Relaxed structures from a DFT study of a neutral Si atom on Ge's site in H-covered Ge(001)-2×1

They can include metastable forms and reference structures, such as a clean host or a free molecule. Learned potentials proposed many of the starting structures, and made any amorphous part.

A slab (Ge111H24Si), relaxed in r2SCAN+rVV10 with the first 32 atoms held:
136
Lattice="11.3144 0 0 0 11.3144 0 0 0 32.5" pbc="T T F"
H 3.415 0.586 6
H 9.072 0.586 6
H 5.071 2.242 6
H 10.728 2.242 6
H 0.586 3.415 6
H 6.244 3.415 6
H 2.242 5.071 6
H 7.899 5.071 6
H 3.415 6.244 6
H 9.072 6.244 6
H 5.071 7.899 6
H 10.728 7.899 6
H 0.586 9.072 6
H 6.244 9.072 6
H 2.242 10.728 6
H 7.899 10.728 6
Ge 4.243 1.414 7
Ge 9.9 1.414 7
Ge 1.414 4.243 7
Ge 7.072 4.243 7
Ge 4.243 7.072 7
Ge 9.9 7.072 7
Ge 1.414 9.9 7
Ge 7.072 9.9 7
Ge 0 0 8.414
Ge 5.657 0 8.414
Ge 2.829 2.829 8.414
Ge 8.486 2.829 8.414
Ge 0 5.657 8.414
Ge 5.657 5.657 8.414
Ge 2.829 8.486 8.414
Ge 8.486 8.486 8.414
Ge 1.414 1.414 9.817
Ge 7.072 1.414 9.825
Ge 4.243 4.243 9.825
Ge 9.9 4.243 9.817
Ge 1.415 7.071 9.825
Ge 7.072 7.071 9.817
Ge 4.243 9.9 9.817
Ge 9.9 9.9 9.825
Ge 2.829 0 11.225
Ge 8.486 0 11.239
Ge 0 2.829 11.225
Ge 5.657 2.829 11.239
Ge 2.829 5.657 11.239
Ge 8.486 5.657 11.225
Ge 0 8.486 11.239
Ge 5.657 8.485 11.225
Ge 4.237 1.408 12.644
Ge 9.906 1.42 12.644
Ge 1.409 4.237 12.644
Ge 7.077 4.249 12.644
Ge 4.249 7.077 12.644
Ge 9.894 7.066 12.644
Ge 1.42 9.906 12.644
Ge 7.066 9.894 12.643
Ge 0.009 0.008 14.057
Ge 2.821 2.82 14.056
Ge 8.494 2.837 14.056
Ge 11.306 5.649 14.056
Ge 5.666 5.666 14.057
Ge 2.837 8.494 14.056
Ge 8.478 8.477 14.056
Ge 5.649 11.306 14.056
Ge 7.072 1.414 15.443
Ge 4.243 4.243 15.444
Ge 1.415 7.071 15.444
Ge 9.9 9.9 15.444
Ge 1.415 1.414 15.494
Ge 9.9 4.243 15.494
Ge 7.072 7.072 15.496
Ge 4.244 9.9 15.494
Ge 8.486 0 16.845
Ge 5.657 2.828 16.846
Ge 2.828 5.657 16.847
Ge 0.001 8.486 16.845
Ge 2.829 -0.001 16.917
Ge 0 2.829 16.918
Ge 8.487 5.657 16.919
Ge 5.657 8.487 16.919
Ge 4.27 1.441 18.296
Ge 9.873 1.387 18.294
Ge 7.045 4.215 18.295
Ge 1.441 4.269 18.296
Ge 4.215 7.045 18.295
Ge 9.929 7.098 18.295
Ge 1.387 9.873 18.294
Ge 7.099 9.929 18.295
Ge 5.693 0.036 19.711
Ge 8.45 2.79 19.708
Ge 2.864 2.863 19.709
Ge 5.622 5.621 19.707
Ge 0.037 5.692 19.711
Ge 2.791 8.449 19.708
Ge 8.524 8.524 19.705
Ge 11.28 11.28 19.708
Ge 1.414 1.414 21.017
Ge 9.899 4.24 21.014
Ge 7.074 7.074 21.009
Ge 4.24 9.899 21.014
Ge 7.072 1.414 21.229
Ge 4.243 4.242 21.223
Ge 1.415 7.071 21.229
Ge 9.902 9.902 21.224
Ge 2.829 0 22.386
Ge 0 2.829 22.386
Ge 8.486 5.659 22.378
Ge 5.659 8.486 22.378
Ge 5.658 2.833 22.68
Ge 2.834 5.658 22.68
Ge 11.313 8.488 22.681
Ge 8.488 11.313 22.681
Ge 9.809 6.986 23.95
Ge 4.159 1.329 23.954
Ge 9.983 1.504 23.957
Ge 1.33 4.158 23.954
Ge 7.144 4.351 23.955
Ge 4.352 7.144 23.955
Ge 6.986 9.809 23.95
Ge 1.505 9.983 23.957
Ge 0.534 0.534 25.214
Ge 2.296 2.296 25.213
Ge 9.01 3.373 25.209
Ge 10.78 5.127 25.209
Si 6.194 6.193 25.172
Ge 7.924 7.923 25.202
Ge 3.373 9.01 25.209
Ge 5.128 10.779 25.21
H 5.825 5.825 26.57
H 8.297 8.297 26.646
H 0.155 0.155 26.656
H 2.677 2.676 26.654
H 8.632 2.993 26.651
H 11.159 5.509 26.65
H 2.993 8.631 26.651
H 5.51 11.157 26.651

A slab (Ge111H24Si), relaxed in r2SCAN+rVV10 with the first 32 atoms held:
136
Lattice="11.3144 0 0 0 11.3144 0 0 0 32.5" pbc="T T F"
H 3.415 0.586 6
H 9.072 0.586 6
H 5.071 2.242 6
H 10.728 2.242 6
H 0.586 3.415 6
H 6.244 3.415 6
H 2.242 5.071 6
H 7.899 5.071 6
H 3.415 6.244 6
H 9.072 6.244 6
H 5.071 7.899 6
H 10.728 7.899 6
H 0.586 9.072 6
H 6.244 9.072 6
H 2.242 10.728 6
H 7.899 10.728 6
Ge 4.243 1.414 7
Ge 9.9 1.414 7
Ge 1.414 4.243 7
Ge 7.072 4.243 7
Ge 4.243 7.072 7
Ge 9.9 7.072 7
Ge 1.414 9.9 7
Ge 7.072 9.9 7
Ge 0 0 8.414
Ge 5.657 0 8.414
Ge 2.829 2.829 8.414
Ge 8.486 2.829 8.414
Ge 0 5.657 8.414
Ge 5.657 5.657 8.414
Ge 2.829 8.486 8.414
Ge 8.486 8.486 8.414
Ge 1.414 1.414 9.817
Ge 7.072 1.414 9.825
Ge 4.243 4.243 9.825
Ge 9.9 4.243 9.817
Ge 1.414 7.071 9.825
Ge 7.072 7.071 9.817
Ge 4.243 9.9 9.817
Ge 9.9 9.9 9.825
Ge 2.829 0 11.225
Ge 8.486 0 11.239
Ge 0 2.829 11.225
Ge 5.658 2.829 11.239
Ge 2.829 5.657 11.239
Ge 8.486 5.657 11.225
Ge 0 8.486 11.239
Ge 5.657 8.486 11.225
Ge 4.238 1.409 12.644
Ge 9.906 1.42 12.644
Ge 1.409 4.237 12.644
Ge 7.078 4.249 12.645
Ge 4.249 7.077 12.644
Ge 9.894 7.065 12.644
Ge 1.42 9.906 12.644
Ge 7.066 9.894 12.643
Ge 0.008 0.008 14.056
Ge 2.821 2.821 14.056
Ge 8.495 2.836 14.057
Ge 11.306 5.649 14.056
Ge 5.665 5.666 14.057
Ge 2.837 8.494 14.057
Ge 8.478 8.477 14.056
Ge 5.65 11.306 14.056
Ge 7.072 1.413 15.444
Ge 4.242 4.243 15.444
Ge 1.414 7.071 15.443
Ge 9.9 9.9 15.443
Ge 1.415 1.415 15.494
Ge 9.901 4.242 15.495
Ge 7.072 7.072 15.495
Ge 4.244 9.9 15.494
Ge 5.657 2.828 16.845
Ge 2.828 5.657 16.847
Ge 0 8.486 16.845
Ge 8.486 11.313 16.847
Ge 2.829 0 16.917
Ge 0.002 2.829 16.919
Ge 8.485 5.656 16.917
Ge 5.658 8.488 16.919
Ge 4.27 1.441 18.295
Ge 9.875 1.387 18.294
Ge 7.044 4.215 18.295
Ge 1.443 4.27 18.299
Ge 4.215 7.046 18.294
Ge 9.927 7.097 18.292
Ge 1.388 9.873 18.293
Ge 7.099 9.928 18.299
Ge 5.693 0.04 19.712
Ge 8.45 2.79 19.706
Ge 2.869 2.864 19.712
Ge 5.619 5.621 19.706
Ge 0.033 5.693 19.708
Ge 2.793 8.451 19.707
Ge 8.522 8.519 19.708
Ge 11.28 11.278 19.707
Ge 1.416 1.413 21.015
Ge 9.898 4.241 21.012
Ge 7.07 7.069 21.013
Ge 4.242 9.902 21.015
Ge 7.072 1.419 21.23
Ge 4.248 4.243 21.23
Ge 1.413 7.072 21.222
Ge 9.901 9.899 21.221
Ge 2.835 0.007 22.387
Ge 11.312 2.826 22.38
Ge 8.474 5.645 22.385
Ge 5.655 8.483 22.38
Ge 5.683 2.854 22.695
Ge 2.824 5.657 22.676
Ge 0.001 8.487 22.675
Ge 8.485 11.309 22.676
Ge 9.978 1.503 23.949
Si 7.172 4.343 23.922
Ge 9.812 6.983 23.946
Ge 4.332 7.149 23.949
Ge 4.168 1.339 23.955
Ge 1.322 4.154 23.95
Ge 6.984 9.807 23.95
Ge 1.503 9.989 23.953
Ge 0.531 0.539 25.211
Ge 2.297 2.298 25.21
Ge 8.979 3.376 25.175
Ge 10.766 5.116 25.203
Ge 6.205 6.15 25.175
Ge 7.945 7.937 25.203
Ge 3.367 9.016 25.211
Ge 5.127 10.782 25.21
H 8.586 2.997 26.613
H 11.136 5.486 26.649
H 5.826 5.757 26.613
H 8.315 8.306 26.65
H 0.153 0.159 26.653
H 2.671 2.681 26.652
H 2.987 8.638 26.653
H 5.511 11.156 26.652

A slab (Ge111H24Si), relaxed in r2SCAN+rVV10 with the first 32 atoms held:
136
Lattice="11.3144 0 0 0 11.3144 0 0 0 32.5" pbc="T T F"
H 3.415 0.586 6
H 9.072 0.586 6
H 5.071 2.242 6
H 10.728 2.242 6
H 0.586 3.415 6
H 6.244 3.415 6
H 2.242 5.071 6
H 7.899 5.071 6
H 3.415 6.244 6
H 9.072 6.244 6
H 5.071 7.899 6
H 10.728 7.899 6
H 0.586 9.072 6
H 6.244 9.072 6
H 2.242 10.728 6
H 7.899 10.728 6
Ge 4.243 1.414 7
Ge 9.9 1.414 7
Ge 1.414 4.243 7
Ge 7.072 4.243 7
Ge 4.243 7.072 7
Ge 9.9 7.072 7
Ge 1.414 9.9 7
Ge 7.072 9.9 7
Ge 0 0 8.414
Ge 5.657 0 8.414
Ge 2.829 2.829 8.414
Ge 8.486 2.829 8.414
Ge 0 5.657 8.414
Ge 5.657 5.657 8.414
Ge 2.829 8.486 8.414
Ge 8.486 8.486 8.414
Ge 1.414 1.414 9.817
Ge 7.071 1.414 9.825
Ge 4.243 4.243 9.825
Ge 9.9 4.243 9.817
Ge 1.414 7.071 9.825
Ge 7.072 7.071 9.817
Ge 4.243 9.9 9.817
Ge 9.9 9.9 9.825
Ge 2.829 0 11.224
Ge 8.486 0 11.239
Ge 0 2.829 11.224
Ge 5.657 2.829 11.24
Ge 2.829 5.657 11.239
Ge 8.486 5.657 11.225
Ge 0 8.486 11.239
Ge 5.657 8.486 11.224
Ge 4.237 1.408 12.645
Ge 9.906 1.42 12.643
Ge 1.408 4.237 12.644
Ge 7.078 4.249 12.645
Ge 4.249 7.077 12.643
Ge 9.894 7.065 12.644
Ge 1.421 9.906 12.644
Ge 7.066 9.894 12.643
Ge 0.009 0.009 14.056
Ge 2.82 2.82 14.056
Ge 8.495 2.837 14.057
Ge 11.306 5.648 14.056
Ge 5.666 5.667 14.057
Ge 2.838 8.494 14.056
Ge 8.477 8.477 14.056
Ge 5.649 11.305 14.056
Ge 7.071 1.414 15.442
Ge 4.243 4.242 15.443
Ge 1.415 7.071 15.442
Ge 9.9 9.9 15.442
Ge 1.413 1.415 15.495
Ge 9.902 4.242 15.496
Ge 7.071 7.073 15.496
Ge 4.244 9.898 15.495
Ge 8.486 0 16.844
Ge 5.657 2.828 16.845
Ge 2.829 5.657 16.844
Ge 0 8.486 16.843
Ge 2.829 0 16.917
Ge 0 2.828 16.923
Ge 8.486 5.656 16.917
Ge 5.657 8.486 16.923
Ge 4.271 1.441 18.295
Ge 9.868 1.387 18.297
Ge 7.044 4.215 18.295
Ge 1.447 4.27 18.297
Ge 4.216 7.039 18.297
Ge 9.928 7.098 18.292
Ge 1.388 9.873 18.292
Ge 7.099 9.932 18.297
Ge 5.695 0.042 19.712
Ge 8.444 2.791 19.712
Ge 2.871 2.866 19.712
Ge 5.62 5.615 19.712
Ge 0.037 5.693 19.704
Ge 2.793 8.449 19.704
Ge 8.522 8.522 19.704
Ge 11.278 11.278 19.704
Ge 1.414 1.415 21.008
Ge 9.901 4.242 21.008
Ge 7.07 7.072 21.008
Ge 4.244 9.899 21.008
Ge 7.052 1.434 21.244
Ge 4.263 4.223 21.244
Ge 1.416 7.07 21.22
Ge 9.898 9.902 21.22
Ge 2.834 0.005 22.373
Ge 0 2.828 22.378
Ge 8.48 5.652 22.373
Ge 5.657 8.486 22.378
Ge 8.484 0.002 22.676
Si 5.657 2.828 22.663
Ge 2.831 5.655 22.675
Ge 0 8.486 22.674
Ge 4.182 1.353 23.915
Ge 9.99 1.497 23.949
Ge 1.324 4.16 23.948
Ge 7.132 4.303 23.915
Ge 9.808 6.98 23.945
Ge 4.326 7.161 23.949
Ge 6.989 9.809 23.948
Ge 1.506 9.992 23.945
Ge 0.549 0.542 25.204
Ge 2.316 2.301 25.189
Ge 9 3.355 25.189
Ge 10.766 5.115 25.204
Ge 6.185 6.171 25.19
Ge 7.944 7.937 25.204
Ge 3.371 9.034 25.204
Ge 5.13 10.801 25.19
H 0.178 0.167 26.649
H 2.707 2.676 26.629
H 8.608 2.981 26.629
H 11.138 5.49 26.648
H 5.81 5.779 26.629
H 8.319 8.309 26.648
H 2.995 8.663 26.648
H 5.505 11.192 26.629

A slab (Ge111H24Si), relaxed in r2SCAN+rVV10 with the first 32 atoms held:
136
Lattice="11.3144 0 0 0 11.3144 0 0 0 32.5" pbc="T T F"
H 3.415 0.586 6
H 9.072 0.586 6
H 5.071 2.242 6
H 10.728 2.242 6
H 0.586 3.415 6
H 6.244 3.415 6
H 2.242 5.071 6
H 7.899 5.071 6
H 3.415 6.244 6
H 9.072 6.244 6
H 5.071 7.899 6
H 10.728 7.899 6
H 0.586 9.072 6
H 6.244 9.072 6
H 2.242 10.728 6
H 7.899 10.728 6
Ge 4.243 1.414 7
Ge 9.9 1.414 7
Ge 1.414 4.243 7
Ge 7.072 4.243 7
Ge 4.243 7.072 7
Ge 9.9 7.072 7
Ge 1.414 9.9 7
Ge 7.072 9.9 7
Ge 0 0 8.414
Ge 5.657 0 8.414
Ge 2.829 2.829 8.414
Ge 8.486 2.829 8.414
Ge 0 5.657 8.414
Ge 5.657 5.657 8.414
Ge 2.829 8.486 8.414
Ge 8.486 8.486 8.414
Ge 1.414 1.414 9.818
Ge 7.072 1.414 9.824
Ge 4.243 4.243 9.824
Ge 9.9 4.243 9.818
Ge 1.414 7.071 9.824
Ge 7.072 7.071 9.818
Ge 4.243 9.9 9.817
Ge 9.9 9.9 9.824
Ge 2.829 0 11.225
Ge 8.486 0 11.238
Ge 0 2.829 11.225
Ge 5.657 2.829 11.238
Ge 2.829 5.657 11.238
Ge 8.486 5.657 11.227
Ge 0 8.486 11.238
Ge 5.657 8.485 11.225
Ge 4.238 1.409 12.644
Ge 9.906 1.42 12.643
Ge 1.409 4.237 12.643
Ge 7.077 4.248 12.645
Ge 4.249 7.077 12.643
Ge 9.896 7.067 12.645
Ge 1.42 9.905 12.644
Ge 7.066 9.894 12.643
Ge 0.008 0.008 14.056
Ge 2.821 2.821 14.055
Ge 8.494 2.835 14.057
Ge 11.308 5.649 14.057
Ge 5.664 5.665 14.057
Ge 2.837 8.493 14.056
Ge 8.478 8.479 14.057
Ge 5.65 11.306 14.055
Ge 7.072 1.412 15.445
Ge 4.241 4.243 15.445
Ge 1.417 7.071 15.446
Ge 9.9 9.902 15.446
Ge 1.414 1.414 15.492
Ge 9.9 4.243 15.492
Ge 7.072 7.071 15.492
Ge 4.244 9.9 15.492
Ge 5.657 2.828 16.845
Ge 0.001 8.487 16.845
Ge 2.829 0 16.915
Ge 8.486 0 16.852
Ge 0 2.829 16.915
Ge 2.829 5.657 16.852
Ge 8.486 5.657 16.916
Ge 5.658 8.485 16.915
Ge 4.269 1.44 18.293
Ge 9.874 1.393 18.297
Ge 7.044 4.215 18.293
Ge 1.436 4.269 18.297
Ge 4.222 7.045 18.297
Ge 9.928 7.099 18.293
Ge 1.389 9.874 18.293
Ge 7.098 9.921 18.297
Ge 5.692 0.033 19.705
Ge 8.45 2.8 19.711
Ge 2.862 2.863 19.705
Ge 5.628 5.622 19.711
Ge 0.029 5.692 19.711
Ge 2.795 8.451 19.705
Ge 8.521 8.515 19.711
Ge 11.28 11.281 19.705
Ge 1.411 1.417 21.014
Ge 9.878 4.265 21.033
Ge 7.093 7.05 21.033
Ge 4.246 9.897 21.014
Ge 7.071 1.413 21.218
Ge 4.241 4.242 21.218
Ge 1.416 7.072 21.218
Ge 9.901 9.902 21.218
Ge 2.829 0 22.383
Ge 11.307 2.835 22.38
Si 8.486 5.657 22.375
Ge 5.664 8.479 22.38
Ge 8.486 0 22.673
Ge 5.659 2.83 22.668
Ge 2.829 5.657 22.672
Ge 11.312 8.484 22.667
Ge 9.985 1.5 23.949
Ge 1.328 4.157 23.948
Ge 7.176 4.347 23.905
Ge 9.796 6.967 23.905
Ge 4.329 7.156 23.948
Ge 6.987 9.814 23.948
Ge 4.16 1.331 23.951
Ge 1.497 9.983 23.951
Ge 0.533 0.534 25.208
Ge 2.295 2.296 25.208
Ge 9.015 3.369 25.191
Ge 10.774 5.128 25.191
Ge 6.198 6.186 25.191
Ge 7.957 7.945 25.191
Ge 3.362 9.018 25.208
Ge 5.125 10.78 25.208
H 0.152 0.156 26.649
H 2.674 2.677 26.649
H 8.605 3.002 26.627
H 11.142 5.539 26.627
H 5.831 5.775 26.627
H 8.368 8.313 26.627
H 2.983 8.637 26.649
H 5.506 11.159 26.649

A slab (Ge111H24Si), relaxed in r2SCAN+rVV10 with the first 32 atoms held:
136
Lattice="11.3144 0 0 0 11.3144 0 0 0 32.5" pbc="T T F"
H 3.415 0.586 6
H 9.072 0.586 6
H 5.071 2.242 6
H 10.728 2.242 6
H 0.586 3.415 6
H 6.244 3.415 6
H 2.242 5.071 6
H 7.899 5.071 6
H 3.415 6.244 6
H 9.072 6.244 6
H 5.071 7.899 6
H 10.728 7.899 6
H 0.586 9.072 6
H 6.244 9.072 6
H 2.242 10.728 6
H 7.899 10.728 6
Ge 4.243 1.414 7
Ge 9.9 1.414 7
Ge 1.414 4.243 7
Ge 7.072 4.243 7
Ge 4.243 7.072 7
Ge 9.9 7.072 7
Ge 1.414 9.9 7
Ge 7.072 9.9 7
Ge 0 0 8.414
Ge 5.657 0 8.414
Ge 2.829 2.829 8.414
Ge 8.486 2.829 8.414
Ge 0 5.657 8.414
Ge 5.657 5.657 8.414
Ge 2.829 8.486 8.414
Ge 8.486 8.486 8.414
Ge 1.414 1.414 9.817
Ge 7.072 1.414 9.825
Ge 4.243 4.243 9.826
Ge 9.9 4.243 9.817
Ge 1.414 7.071 9.825
Ge 7.072 7.071 9.817
Ge 4.243 9.9 9.817
Ge 9.9 9.9 9.825
Ge 2.829 0 11.224
Ge 8.486 0 11.239
Ge 0 2.829 11.224
Ge 5.658 2.828 11.24
Ge 2.828 5.658 11.24
Ge 8.486 5.657 11.224
Ge 0 8.485 11.239
Ge 5.657 8.486 11.224
Ge 4.238 1.407 12.644
Ge 9.906 1.42 12.643
Ge 1.407 4.237 12.644
Ge 7.079 4.248 12.644
Ge 4.249 7.078 12.644
Ge 9.894 7.065 12.644
Ge 1.421 9.906 12.643
Ge 7.066 9.894 12.643
Ge 0.009 0.009 14.055
Ge 2.821 2.82 14.055
Ge 8.496 2.837 14.058
Ge 11.304 5.648 14.058
Ge 5.666 5.665 14.055
Ge 2.838 8.496 14.058
Ge 8.477 8.477 14.055
Ge 5.649 11.304 14.057
Ge 7.072 1.414 15.442
Ge 4.243 4.243 15.442
Ge 1.415 7.071 15.442
Ge 9.901 9.9 15.441
Ge 1.415 1.415 15.492
Ge 9.9 4.243 15.5
Ge 7.071 7.071 15.493
Ge 4.243 9.9 15.5
Ge 8.486 0 16.842
Ge 5.657 2.828 16.844
Ge 2.829 5.657 16.844
Ge 0 8.486 16.842
Ge 2.829 0.005 16.92
Ge 0.006 2.828 16.92
Ge 8.481 5.657 16.92
Ge 5.657 8.48 16.92
Ge 4.27 1.449 18.299
Ge 9.873 1.387 18.29
Ge 7.037 4.216 18.299
Ge 1.449 4.269 18.299
Ge 4.216 7.037 18.299
Ge 9.927 7.098 18.291
Ge 1.388 9.873 18.291
Ge 7.099 9.927 18.291
Ge 5.693 0.036 19.702
Ge 8.45 2.793 19.702
Ge 2.887 2.886 19.728
Ge 5.6 5.599 19.728
Ge 0.036 5.693 19.703
Ge 2.793 8.45 19.702
Ge 8.519 8.519 19.701
Ge 11.282 11.281 19.701
Ge 1.42 1.419 21.006
Ge 9.9 4.243 21.008
Ge 7.066 7.066 21.006
Ge 4.243 9.9 21.008
Ge 7.066 1.42 21.217
Si 4.243 4.243 21.217
Ge 1.42 7.066 21.217
Ge 9.9 9.9 21.217
Ge 2.826 -0.001 22.375
Ge -0.001 2.825 22.374
Ge 8.486 5.66 22.374
Ge 5.66 8.486 22.374
Ge 5.635 2.85 22.646
Ge 2.851 5.635 22.646
Ge 8.483 0.002 22.67
Ge 0.003 8.483 22.67
Ge 4.155 1.334 23.935
Ge 9.986 1.498 23.944
Ge 1.334 4.154 23.935
Ge 7.152 4.331 23.935
Ge 9.814 6.987 23.943
Ge 4.331 7.151 23.935
Ge 6.988 9.814 23.943
Ge 1.498 9.986 23.944
Ge 0.533 0.533 25.204
Ge 2.295 2.294 25.2
Ge 9.017 3.362 25.193
Ge 10.784 5.123 25.193
Ge 6.192 6.191 25.201
Ge 7.953 7.953 25.204
Ge 3.363 9.016 25.193
Ge 5.123 10.784 25.194
H 0.152 0.152 26.645
H 2.677 2.676 26.64
H 8.637 2.988 26.636
H 11.165 5.497 26.636
H 5.809 5.809 26.641
H 8.334 8.334 26.645
H 2.988 8.635 26.636
H 5.498 11.164 26.637

A slab (Ge111H24Si), relaxed in r2SCAN+rVV10 with the first 32 atoms held:
136
Lattice="11.3144 0 0 0 11.3144 0 0 0 32.5" pbc="T T F"
H 3.415 0.586 6
H 9.072 0.586 6
H 5.071 2.242 6
H 10.728 2.242 6
H 0.586 3.415 6
H 6.244 3.415 6
H 2.242 5.071 6
H 7.899 5.071 6
H 3.415 6.244 6
H 9.072 6.244 6
H 5.071 7.899 6
H 10.728 7.899 6
H 0.586 9.072 6
H 6.244 9.072 6
H 2.242 10.728 6
H 7.899 10.728 6
Ge 4.243 1.414 7
Ge 9.9 1.414 7
Ge 1.414 4.243 7
Ge 7.072 4.243 7
Ge 4.243 7.072 7
Ge 9.9 7.072 7
Ge 1.414 9.9 7
Ge 7.072 9.9 7
Ge 0 0 8.414
Ge 5.657 0 8.414
Ge 2.829 2.829 8.414
Ge 8.486 2.829 8.414
Ge 0 5.657 8.414
Ge 5.657 5.657 8.414
Ge 2.829 8.486 8.414
Ge 8.486 8.486 8.414
Ge 1.414 1.414 9.818
Ge 7.072 1.414 9.824
Ge 4.243 4.243 9.824
Ge 9.9 4.243 9.817
Ge 1.414 7.071 9.824
Ge 7.072 7.071 9.819
Ge 4.243 9.9 9.817
Ge 9.9 9.9 9.824
Ge 2.829 0 11.225
Ge 8.486 0 11.238
Ge 0 2.829 11.225
Ge 5.658 2.829 11.238
Ge 2.829 5.657 11.238
Ge 8.487 5.656 11.226
Ge 0 8.485 11.238
Ge 5.657 8.486 11.226
Ge 4.238 1.409 12.643
Ge 9.906 1.419 12.643
Ge 1.409 4.238 12.643
Ge 7.078 4.247 12.644
Ge 4.248 7.077 12.644
Ge 9.896 7.066 12.644
Ge 1.42 9.905 12.643
Ge 7.066 9.895 12.644
Ge 0.008 0.008 14.055
Ge 2.821 2.821 14.055
Ge 8.494 2.834 14.057
Ge 11.309 5.649 14.058
Ge 5.666 5.666 14.055
Ge 2.835 8.493 14.057
Ge 8.478 8.477 14.055
Ge 5.65 11.308 14.057
Ge 7.072 1.414 15.45
Ge 4.244 4.243 15.443
Ge 1.414 7.072 15.45
Ge 9.9 9.9 15.443
Ge 1.415 1.414 15.491
Ge 9.901 4.242 15.491
Ge 7.072 7.072 15.493
Ge 4.243 9.901 15.491
Ge 5.657 2.834 16.849
Ge 2.834 5.657 16.85
Ge 11.309 8.486 16.85
Ge 8.486 11.309 16.849
Ge 2.829 0 16.914
Ge 0.001 2.828 16.914
Ge 8.487 5.656 16.914
Ge 5.656 8.487 16.914
Ge 4.269 1.441 18.292
Ge 9.874 1.387 18.292
Ge 7.046 4.223 18.298
Ge 1.442 4.269 18.292
Ge 4.223 7.045 18.298
Ge 9.92 7.097 18.298
Ge 1.388 9.874 18.292
Ge 7.098 9.92 18.298
Ge 5.693 0.035 19.703
Ge 8.451 2.793 19.703
Ge 2.867 2.866 19.704
Ge 5.646 5.646 19.724
Ge 0.036 5.692 19.704
Ge 2.794 8.451 19.703
Ge 8.497 8.497 19.724
Ge 11.277 11.277 19.703
Ge 1.414 1.414 21.01
Ge 9.894 4.249 21.01
Si 7.072 7.071 21.012
Ge 4.249 9.894 21.01
Ge 7.072 1.414 21.218
Ge 4.249 4.249 21.215
Ge 1.414 7.072 21.218
Ge 9.894 9.894 21.215
Ge 11.311 2.831 22.378
Ge 8.463 5.68 22.354
Ge 5.68 8.463 22.353
Ge 2.831 11.311 22.378
Ge 5.656 2.83 22.669
Ge 2.83 5.656 22.669
Ge 11.313 8.487 22.669
Ge 8.487 11.313 22.669
Ge 4.158 1.329 23.946
Ge 9.985 1.499 23.946
Ge 1.329 4.157 23.945
Ge 7.156 4.337 23.933
Ge 9.805 6.987 23.933
Ge 4.338 7.156 23.933
Ge 6.987 9.805 23.933
Ge 1.499 9.985 23.946
Ge 0.534 0.533 25.205
Ge 2.296 2.295 25.205
Ge 9.016 3.367 25.192
Ge 10.776 5.127 25.192
Ge 6.191 6.191 25.205
Ge 7.952 7.952 25.205
Ge 3.368 9.015 25.192
Ge 5.128 10.775 25.192
H 0.153 0.153 26.646
H 2.676 2.675 26.646
H 8.624 2.995 26.632
H 11.149 5.519 26.631
H 5.806 5.806 26.644
H 8.337 8.337 26.643
H 2.995 8.623 26.632
H 5.52 11.147 26.632
